Relaxed structures from a DFT study of TaN (P-6m2); WC-type structure, in tension along [10-11]

They can include metastable forms, forms that only their symmetry keeps from distorting, and reference structures, such as a clean host or a free molecule. Many lattices were held, and may come from another functional.

The crystal (TaN), relaxed in r2SCAN with its tensile strain held at 1% and its other strains free:
{"group": "Cm", "cell": {"a": 5.122, "b": 2.929, "c": 2.887, "beta": 90.58}, "sites": [["N", "2a", 0.3333, 0, 0.5], ["Ta", "2a", 0.0001, 0, 0.0001]]}

The crystal (TaN), relaxed in r2SCAN with its tensile strain held at 2.5% and its other strains free:
{"group": "Cm", "cell": {"a": 5.175, "b": 2.92, "c": 2.892, "beta": 91.46}, "sites": [["N", "2a", 0.3333, 0, 0.4997], ["Ta", "2a", 0, 0, 0.0003]]}

The crystal (TaN), relaxed in r2SCAN with its tensile strain held at 5% and its other strains free:
{"group": "Cm", "cell": {"a": 5.263, "b": 2.908, "c": 2.9, "beta": 92.95}, "sites": [["N", "2a", 0.3338, 0, 0.4986], ["Ta", "2a", 0.4995, 0.5, 0.0014]]}

The crystal (TaN), relaxed in r2SCAN with its tensile strain held at 7.5% and its other strains free:
{"group": "Cm", "cell": {"a": 5.346, "b": 2.897, "c": 2.911, "beta": 94.5}, "sites": [["N", "2a", 0.1647, 0.5, 0.504], ["Ta", "2a", 0.0019, 0, 0.996]]}

The crystal (TaN), relaxed in r2SCAN with its tensile strain held at 10% and its other strains free:
{"group": "Cm", "cell": {"a": 5.427, "b": 2.887, "c": 2.924, "beta": 96.07}, "sites": [["N", "2a", 0.3375, 0, 0.4922], ["Ta", "2a", 0.4959, 0.5, 0.0078]]}

The crystal (TaN), relaxed in r2SCAN with its tensile strain held at 12.5% and its other strains free:
{"group": "Cm", "cell": {"a": 5.496, "b": 2.878, "c": 2.94, "beta": 97.84}, "sites": [["N", "2a", 0.1594, 0.5, 0.5129], ["Ta", "2a", 0.0073, 0, 0.9871]]}

The crystal (TaN), relaxed in r2SCAN with its tensile strain held at 15% and its other strains free:
{"group": "Cm", "cell": {"a": 5.553, "b": 2.871, "c": 2.958, "beta": 99.84}, "sites": [["N", "2a", 0.1561, 0.5, 0.5183], ["Ta", "2a", 0.0106, 0, 0.9817]]}

The crystal (TaN), relaxed in r2SCAN with its tensile strain held at 13.75% and its other strains free:
{"group": "Cm", "cell": {"a": 5.525, "b": 2.874, "c": 2.949, "beta": 98.82}, "sites": [["N", "2a", 0.1576, 0.5, 0.5159], ["Ta", "2a", 0.0091, 0, 0.9841]]}

The crystal (TaN), relaxed in r2SCAN with its tensile strain held at 11.73% and its other strains free:
{"group": "Cm", "cell": {"a": 5.473, "b": 2.88, "c": 2.935, "beta": 97.33}, "sites": [["N", "2a", 0.1604, 0.5, 0.5113], ["Ta", "2a", 0.0063, 0, 0.9887]]}

The crystal (TaN), relaxed in PBEsol with its tensile strain held at 1% and its other strains free:
{"group": "Cm", "cell": {"a": 5.103, "b": 2.917, "c": 2.874, "beta": 90.57}, "sites": [["N", "2a", 0.3332, 0, 0.4999], ["Ta", "2a", 0.0001, 0, 0.0001]]}

The crystal (TaN), relaxed in PBEsol with its tensile strain held at 2.5% and its other strains free:
{"group": "Cm", "cell": {"a": 5.158, "b": 2.908, "c": 2.878, "beta": 91.44}, "sites": [["N", "2a", 0.3332, 0, 0.4997], ["Ta", "2a", 0.0002, 0, 0.0003]]}

The crystal (TaN), relaxed in PBEsol with its tensile strain held at 5% and its other strains free:
{"group": "Cm", "cell": {"a": 5.246, "b": 2.896, "c": 2.887, "beta": 92.92}, "sites": [["N", "2a", 0.3336, 0, 0.4986], ["Ta", "2a", 0.4998, 0.5, 0.0014]]}

The crystal (TaN), relaxed in PBEsol with its tensile strain held at 7.5% and its other strains free:
{"group": "Cm", "cell": {"a": 5.33, "b": 2.885, "c": 2.896, "beta": 94.45}, "sites": [["N", "2a", 0.1651, 0.5, 0.5039], ["Ta", "2a", 0.0016, 0, 0.9961]]}

The crystal (TaN), relaxed in PBEsol with its tensile strain held at 10% and its other strains free:
{"group": "Cm", "cell": {"a": 5.412, "b": 2.875, "c": 2.907, "beta": 96.01}, "sites": [["N", "2a", 0.337, 0, 0.4922], ["Ta", "2a", 0.4964, 0.5, 0.0078]]}

The crystal (TaN), relaxed in PBEsol with its tensile strain held at 12.5% and its other strains free:
{"group": "Cm", "cell": {"a": 5.481, "b": 2.867, "c": 2.921, "beta": 97.81}, "sites": [["N", "2a", 0.1599, 0.5, 0.513], ["Ta", "2a", 0.0067, 0, 0.987]]}

The crystal (TaN), relaxed in PBEsol with its tensile strain held at 15% and its other strains free:
{"group": "Cm", "cell": {"a": 5.534, "b": 2.862, "c": 2.939, "beta": 99.9}, "sites": [["N", "2a", 0.3437, 0, 0.4812], ["Ta", "2a", 0.4897, 0.5, 0.0188]]}

The crystal (TaN), relaxed in PBEsol with its tensile strain held at 13.75% and its other strains free:
{"group": "Cm", "cell": {"a": 5.509, "b": 2.864, "c": 2.93, "beta": 98.82}, "sites": [["N", "2a", 0.1579, 0.5, 0.5163], ["Ta", "2a", 0.0088, 0, 0.9837]]}

The crystal (TaN), relaxed in PBEsol with its tensile strain held at 11.5% and its other strains free:
{"group": "Cm", "cell": {"a": 5.451, "b": 2.87, "c": 2.916, "beta": 97.13}, "sites": [["N", "2a", 0.3389, 0, 0.4891], ["Ta", "2a", 0.4945, 0.5, 0.0109]]}

The crystal (TaN), relaxed in RPBE with its tensile strain held at 1% and its other strains free:
{"group": "Cm", "cell": {"a": 5.17, "b": 2.957, "c": 2.915, "beta": 90.58}, "sites": [["N", "2a", 0.3333, 0, 0.4999], ["Ta", "2a", 0.0001, 0, 0.0001]]}

The crystal (TaN), relaxed in RPBE with its tensile strain held at 2.5% and its other strains free:
{"group": "Cm", "cell": {"a": 5.225, "b": 2.948, "c": 2.92, "beta": 91.47}, "sites": [["N", "2a", 0.3333, 0, 0.4997], ["Ta", "2a", 0.5, 0.5, 0.0003]]}

The crystal (TaN), relaxed in RPBE with its tensile strain held at 5% and its other strains free:
{"group": "Cm", "cell": {"a": 5.312, "b": 2.936, "c": 2.929, "beta": 92.97}, "sites": [["N", "2a", 0.334, 0, 0.4985], ["Ta", "2a", 0.4994, 0.5, 0.0015]]}

The crystal (TaN), relaxed in RPBE with its tensile strain held at 7.5% and its other strains free:
{"group": "Cm", "cell": {"a": 5.395, "b": 2.925, "c": 2.94, "beta": 94.54}, "sites": [["N", "2a", 0.1645, 0.5, 0.5043], ["Ta", "2a", 0.0022, 0, 0.9957]]}

The crystal (TaN), relaxed in RPBE with its tensile strain held at 10% and its other strains free:
{"group": "Cm", "cell": {"a": 5.473, "b": 2.915, "c": 2.953, "beta": 96.19}, "sites": [["N", "2a", 0.1621, 0.5, 0.5085], ["Ta", "2a", 0.0046, 0, 0.9915]]}

The crystal (TaN), relaxed in RPBE with its tensile strain held at 12.5% and its other strains free:
{"group": "Cm", "cell": {"a": 5.541, "b": 2.907, "c": 2.969, "beta": 98.0}, "sites": [["N", "2a", 0.3412, 0, 0.4861], ["Ta", "2a", 0.4921, 0.5, 0.0139]]}

The crystal (TaN), relaxed in RPBE with its tensile strain held at 15% and its other strains free:
{"group": "Cm", "cell": {"a": 5.6, "b": 2.901, "c": 2.987, "beta": 99.98}, "sites": [["N", "2a", 0.1554, 0.5, 0.5194], ["Ta", "2a", 0.0113, 0, 0.9806]]}

The crystal (TaN), relaxed in RPBE with its tensile strain held at 13.75% and its other strains free:
{"group": "Cm", "cell": {"a": 5.571, "b": 2.903, "c": 2.978, "beta": 98.97}, "sites": [["N", "2a", 0.1568, 0.5, 0.5171], ["Ta", "2a", 0.0098, 0, 0.9829]]}

The crystal (TaN), relaxed in RPBE with its tensile strain held at 11.28% and its other strains free:
{"group": "Cm", "cell": {"a": 5.508, "b": 2.91, "c": 2.961, "beta": 97.1}, "sites": [["N", "2a", 0.3396, 0, 0.4888], ["Ta", "2a", 0.4938, 0.5, 0.0112]]}
